Relaxed surfaces of YNi4In (F-43m)

Miller indices refer to the conventional cell with roughly a = 7.0 Å. A slab's termination, or an adsorbate's site, needn't be the most stable one. Unless it was free, the lattice is the bulk crystal's, which may come from another functional.

A (100) slab with N added as an adsorbate (In6NNi24Y6), relaxed in RPBE with the first 25 atoms held:
37
Lattice="7.1335 0 0 0 7.1335 0 0 0 26.0003" pbc="T T F"
Y 0 0 6.652
Ni 4.551 0.723 7.446
Ni 6.411 2.585 7.435
Ni 0.723 4.549 7.435
Ni 2.583 6.41 7.446
In 2.106 2.101 7.758
In 5.028 5.032 7.758
Ni 4.471 2.671 9.031
Ni 2.662 4.462 9.031
Ni 6.269 0.877 9.192
Ni 0.865 6.257 9.192
Y 3.567 0 9.923
Y 0 3.567 9.913
Ni 2.702 2.673 10.827
Ni 4.432 4.461 10.827
Ni 0.897 0.866 10.922
Ni 6.236 6.268 10.922
In 5.338 1.783 11.75
In 1.795 5.35 11.75
Ni 0.897 2.701 12.579
Ni 6.236 4.433 12.579
Ni 2.702 0.894 12.674
Ni 4.432 6.239 12.674
Y 0 0 13.587
Y 3.567 3.567 13.577
Ni 4.452 0.924 14.329
Ni 6.265 2.698 14.307
Ni 0.923 4.394 14.392
Ni 2.648 6.256 14.458
In 1.928 1.645 15.614
In 4.905 6.13 15.959
Ni 6.478 1.036 16.071
Ni 4.448 2.514 16.102
Ni 0.787 6.189 16.079
Ni 2.754 4.414 16.202
Y 6.789 3.789 16.871
N 4.483 4.142 16.898
